Relaxed structures from a DFT study of C at the coincidence interface of Ir(111) with Ti-terminated TiN(111)

They can include metastable forms and reference structures, such as a clean host or a free molecule. Learned potentials proposed many of the starting structures, and made any amorphous part.

A slab (CIr96N39Ti52, net moment 7.5 μB), relaxed in r2SCAN with the first 42 atoms held:
188
Lattice="10.8748 0 0 -5.4374 9.4178 0 0 0 33.45" pbc="T T F"
N 9.21 0.513 12.511
N 1.273 1.18 12.511
N 4.221 1.892 12.548
N 7.12 2.71 12.548
N -0.82 3.412 12.482
N 2.065 4.091 12.491
N 4.962 4.812 12.548
N -2.931 5.579 12.491
N -0.003 6.277 12.458
N 2.887 7.002 12.482
N 5.82 7.72 12.511
N -2.076 8.417 12.482
N 0.857 9.162 12.491
Ti 2.953 0.66 13.664
Ti 5.983 1.402 13.664
Ti 8.821 2.228 13.664
Ti 0.802 2.857 13.676
Ti 3.657 3.531 13.664
Ti 6.663 4.481 13.664
Ti -1.256 5.127 13.667
Ti 1.619 5.767 13.667
Ti 4.529 6.525 13.664
Ti -3.367 7.29 13.676
Ti -0.372 7.937 13.667
Ti 2.556 8.684 13.676
Ti 5.435 9.417 13.651
Ir -0.034 1.551 15.805
Ir -1.351 3.859 15.848
Ir -0.003 6.277 15.814
Ir 2.764 6.319 15.848
Ir 4.106 8.614 15.805
Ir -4.081 8.667 15.805
Ir -1.423 8.653 15.848
Ir 8.103 1.493 15.865
Ir 2.675 1.649 15.865
Ir 1.406 3.979 15.853
Ir -2.698 6.206 15.853
Ir 5.525 6.271 15.865
Ir 1.283 8.647 15.853
Ir 5.364 1.596 15.988
Ir 6.804 3.847 15.988
Ir 4.135 3.97 15.988
C 8.363 3.866 5.291
Ti 8.754 2.258 6.435
Ti 6.776 4.318 6.44
Ti -1.324 5.003 6.435
Ti 0.003 0.002 6.498
Ti 2.925 0.724 6.496
Ti 5.851 1.441 6.521
Ti 0.842 2.898 6.516
Ti 3.76 3.613 6.508
Ti 1.68 5.785 6.505
Ti 4.603 6.529 6.505
Ti -3.356 7.248 6.515
Ti -0.428 7.976 6.502
Ti 2.494 8.692 6.503
N 4.599 0.242 7.611
N 7.512 0.969 7.61
N -0.41 1.698 7.6
N 2.509 2.411 7.61
N 5.436 3.124 7.609
N 0.423 4.573 7.604
N 3.354 5.31 7.609
N 6.274 6.044 7.607
N -1.691 6.765 7.6
N 1.247 7.476 7.604
N 4.172 8.22 7.603
N -3.768 8.931 7.604
N 8.359 3.863 7.773
Ti 9.192 0.506 8.787
Ti 1.262 1.204 8.816
Ti 4.181 1.923 8.828
Ti 7.093 2.646 8.844
Ti -0.826 3.377 8.834
Ti 2.101 4.099 8.819
Ti 5.035 4.82 8.799
Ti -2.941 5.573 8.832
Ti -0.019 6.26 8.783
Ti 2.925 6.998 8.815
Ti 5.843 7.737 8.817
Ti -2.095 8.459 8.819
Ti 0.832 9.164 8.818
N 10.867 0.002 10.062
N 2.929 0.716 10.072
N 5.853 1.449 10.079
N 8.784 2.175 10.072
N 0.844 2.891 10.063
N 3.768 3.617 10.075
N 6.679 4.347 10.081
N -1.256 5.072 10.06
N 1.669 5.793 10.051
N 4.59 6.517 10.062
N -3.358 7.243 10.063
N -0.422 7.963 10.053
N 2.507 8.701 10.056
Ti 4.615 0.237 11.316
Ti 7.545 0.973 11.312
Ti -0.412 1.688 11.296
Ti 2.504 2.392 11.31
Ti 8.361 3.879 11.316
Ti 0.425 4.588 11.309
Ti 3.333 5.302 11.315
Ti 6.246 6.044 11.312
Ti -1.674 6.754 11.309
Ti 1.248 7.488 11.306
Ti 4.165 8.219 11.293
Ti -3.765 8.915 11.295
Ti 5.431 3.143 11.352
Ir 1.344 0.803 18.115
Ir 9.502 0.763 18.116
Ir 0.006 3.153 18.119
Ir -1.343 5.479 18.135
Ir 1.357 5.517 18.135
Ir -2.714 7.833 18.119
Ir -0.025 7.837 18.135
Ir 2.699 7.848 18.119
Ir 5.457 7.848 18.115
Ir 4.033 0.782 18.155
Ir 6.756 0.759 18.152
Ir 5.434 3.138 18.193
Ir 8.176 3.102 18.155
Ir 2.713 3.184 18.151
Ir 4.094 5.53 18.155
Ir 6.833 5.472 18.151
Ir 8.152 0 20.343
Ir -1.349 2.342 20.345
Ir 1.36 2.354 20.343
Ir 0.008 4.705 20.344
Ir -1.369 7.055 20.344
Ir 1.354 7.072 20.345
Ir 4.08 7.079 20.345
Ir 6.795 7.06 20.343
Ir -2.737 9.412 20.345
Ir 5.435 9.416 20.334
Ir 6.797 2.344 20.364
Ir 4.068 2.356 20.364
Ir -2.708 4.693 20.353
Ir 2.723 4.726 20.354
Ir 5.442 4.714 20.364
Ir -0.021 9.413 20.354
Ir -0.001 1.566 22.577
Ir 2.713 1.565 22.578
Ir 5.435 1.566 22.578
Ir 8.158 1.566 22.578
Ir -1.359 3.921 22.57
Ir 1.357 3.922 22.57
Ir 4.074 3.925 22.578
Ir 6.797 3.923 22.578
Ir -2.721 6.278 22.571
Ir -0.002 6.277 22.564
Ir 2.717 6.28 22.571
Ir 5.435 6.282 22.578
Ir -4.083 8.632 22.577
Ir -1.365 8.63 22.571
Ir 1.358 8.632 22.57
Ir 4.078 8.634 22.577
Ir 1.357 0.782 24.786
Ir 4.075 0.782 24.783
Ir 6.795 0.783 24.783
Ir 9.515 0.783 24.787
Ir 0 3.138 24.782
Ir 2.717 3.139 24.782
Ir 5.436 3.138 24.784
Ir 8.157 3.137 24.783
Ir -1.359 5.491 24.779
Ir 1.357 5.495 24.779
Ir 4.076 5.495 24.783
Ir 6.796 5.493 24.782
Ir -2.721 7.845 24.782
Ir -0.004 7.846 24.779
Ir 2.715 7.848 24.783
Ir 5.435 7.848 24.787
Ir 8.154 0.001 26.956
Ir -1.359 2.353 26.955
Ir 1.361 2.353 26.956
Ir 4.077 2.352 26.954
Ir 6.796 2.353 26.954
Ir 0.001 4.707 26.952
Ir 2.719 4.708 26.953
Ir 5.436 4.707 26.954
Ir 8.156 4.706 26.953
Ir -1.361 7.06 26.952
Ir 1.358 7.063 26.952
Ir 4.076 7.063 26.956
Ir 6.794 7.06 26.956
Ir -2.72 9.415 26.956
Ir -0.002 9.416 26.953
Ir 5.436 9.417 26.958

A slab (CIr96N39Ti52, net moment 8.3 μB), relaxed in r2SCAN with the first 42 atoms held:
188
Lattice="10.8748 0 0 -5.4374 9.4178 0 0 0 33.45" pbc="T T F"
N 9.21 0.513 12.511
N 1.273 1.18 12.511
N 4.221 1.892 12.548
N 7.12 2.71 12.548
N -0.82 3.412 12.482
N 2.065 4.091 12.491
N 4.962 4.812 12.548
N -2.931 5.579 12.491
N -0.003 6.277 12.458
N 2.887 7.002 12.482
N 5.82 7.72 12.511
N -2.076 8.417 12.482
N 0.857 9.162 12.491
Ti 2.953 0.66 13.664
Ti 5.983 1.402 13.664
Ti 8.821 2.228 13.664
Ti 0.802 2.857 13.676
Ti 3.657 3.531 13.664
Ti 6.663 4.481 13.664
Ti -1.256 5.127 13.667
Ti 1.619 5.767 13.667
Ti 4.529 6.525 13.664
Ti -3.367 7.29 13.676
Ti -0.372 7.937 13.667
Ti 2.556 8.684 13.676
Ti 5.435 9.417 13.651
Ir -0.034 1.551 15.805
Ir -1.351 3.859 15.848
Ir -0.003 6.277 15.814
Ir 2.764 6.319 15.848
Ir 4.106 8.614 15.805
Ir -4.081 8.667 15.805
Ir -1.423 8.653 15.848
Ir 8.103 1.493 15.865
Ir 2.675 1.649 15.865
Ir 1.406 3.979 15.853
Ir -2.698 6.206 15.853
Ir 5.525 6.271 15.865
Ir 1.283 8.647 15.853
Ir 5.364 1.596 15.988
Ir 6.804 3.847 15.988
Ir 4.135 3.97 15.988
Ti 2.924 0.725 6.503
Ti 5.852 1.449 6.509
Ti 8.779 2.172 6.503
Ti 0.834 2.896 6.502
Ti 3.762 3.621 6.509
Ti 6.687 4.344 6.509
Ti -1.259 5.067 6.503
Ti 1.672 5.795 6.503
Ti 4.598 6.518 6.503
Ti -3.351 7.243 6.502
Ti -0.423 7.97 6.503
Ti 2.506 8.693 6.502
Ti 5.434 9.417 6.499
N 4.599 0.241 7.615
N 7.526 0.969 7.614
N -0.419 1.69 7.61
N 2.51 2.411 7.615
N 5.434 3.138 7.619
N 8.36 3.863 7.615
N 0.416 4.585 7.61
N 3.343 5.31 7.615
N 6.267 6.034 7.615
N -1.678 6.76 7.61
N 1.252 7.486 7.61
N 4.178 8.21 7.61
N -3.768 8.931 7.61
Ti 9.199 0.485 8.817
Ti 1.255 1.204 8.817
Ti 4.184 1.93 8.829
Ti 7.106 2.66 8.829
Ti -0.842 3.381 8.82
Ti 2.087 4.099 8.818
Ti 5.013 4.825 8.829
Ti -2.935 5.556 8.818
Ti -0.003 6.277 8.812
Ti 2.925 6.998 8.82
Ti 5.85 7.725 8.817
Ti -2.091 8.452 8.82
Ti 0.839 9.177 8.818
N 2.929 0.716 10.066
N 5.856 1.452 10.076
N 8.784 2.179 10.066
N 0.84 2.892 10.06
N 3.763 3.615 10.076
N 6.683 4.346 10.076
N -1.259 5.07 10.054
N 1.67 5.793 10.054
N 4.589 6.518 10.066
N -3.356 7.239 10.06
N -0.421 7.968 10.054
N 2.506 8.7 10.06
N 5.434 9.416 10.063
Ti 4.613 0.233 11.319
Ti 7.543 0.977 11.312
Ti -0.409 1.695 11.296
Ti 2.509 2.392 11.312
Ti 8.36 3.879 11.319
Ti 0.423 4.585 11.309
Ti 3.329 5.301 11.319
Ti 6.251 6.044 11.312
Ti -1.681 6.753 11.309
Ti 1.249 7.492 11.309
Ti 4.168 8.217 11.296
Ti -3.768 8.919 11.296
Ti 5.434 3.138 11.352
Ir 1.343 0.803 18.113
Ir 9.502 0.763 18.114
Ir 0.006 3.152 18.119
Ir -1.341 5.48 18.138
Ir 1.356 5.518 18.138
Ir -2.714 7.833 18.119
Ir -0.025 7.835 18.139
Ir 2.699 7.848 18.119
Ir 5.457 7.849 18.113
Ir 4.034 0.783 18.155
Ir 6.756 0.759 18.151
Ir 5.434 3.138 18.192
Ir 8.175 3.103 18.156
Ir 2.713 3.184 18.151
Ir 4.094 5.529 18.155
Ir 6.834 5.472 18.151
Ir 8.153 0.001 20.342
Ir -1.35 2.34 20.344
Ir 1.36 2.353 20.342
Ir 0.008 4.702 20.347
Ir -1.372 7.057 20.347
Ir 1.357 7.073 20.346
Ir 4.081 7.078 20.344
Ir 6.793 7.061 20.342
Ir -2.738 9.413 20.345
Ir 5.435 9.417 20.332
Ir 5.416 -0.001 20.354
Ir 6.796 2.345 20.364
Ir 4.068 2.357 20.364
Ir 2.727 4.723 20.353
Ir 5.442 4.713 20.363
Ir 8.163 4.691 20.353
Ir -0.001 1.567 22.577
Ir 2.712 1.566 22.577
Ir 5.435 1.56 22.576
Ir 8.158 1.565 22.576
Ir -1.354 3.921 22.568
Ir 1.352 3.922 22.567
Ir 4.069 3.928 22.576
Ir 6.803 3.926 22.576
Ir -2.719 6.282 22.568
Ir -0.002 6.277 22.578
Ir 2.715 6.285 22.568
Ir 5.435 6.282 22.576
Ir -4.082 8.632 22.578
Ir -1.367 8.627 22.567
Ir 1.36 8.628 22.568
Ir 4.077 8.633 22.577
Ir 5.436 3.139 24.75
Ir 1.36 0.784 24.782
Ir 4.084 0.794 24.79
Ir 6.786 0.795 24.789
Ir 9.512 0.784 24.781
Ir 0 3.134 24.782
Ir 2.731 3.141 24.789
Ir 8.141 3.138 24.79
Ir -1.364 5.489 24.771
Ir 1.362 5.492 24.77
Ir 4.082 5.48 24.79
Ir 6.79 5.479 24.79
Ir -2.725 7.847 24.782
Ir 5.435 7.844 24.781
Ir -0.005 7.851 24.77
Ir 2.719 7.851 24.782
Ir -2.667 4.736 26.944
Ir 0 4.708 26.947
Ir 2.664 4.74 26.945
Ir -1.362 7.061 26.947
Ir 1.356 7.064 26.947
Ir -0.002 9.356 26.944
Ir -1.348 2.349 26.958
Ir 4.005 2.314 27.027
Ir 6.867 2.311 27.029
Ir 1.349 2.353 26.96
Ir 5.436 4.791 27.029
Ir -4.077 7.073 26.959
Ir 4.071 7.074 26.959
Ir -5.438 9.417 26.955
Ir -2.727 9.408 26.958
Ir 2.726 9.409 26.959
C 5.436 3.139 28.022
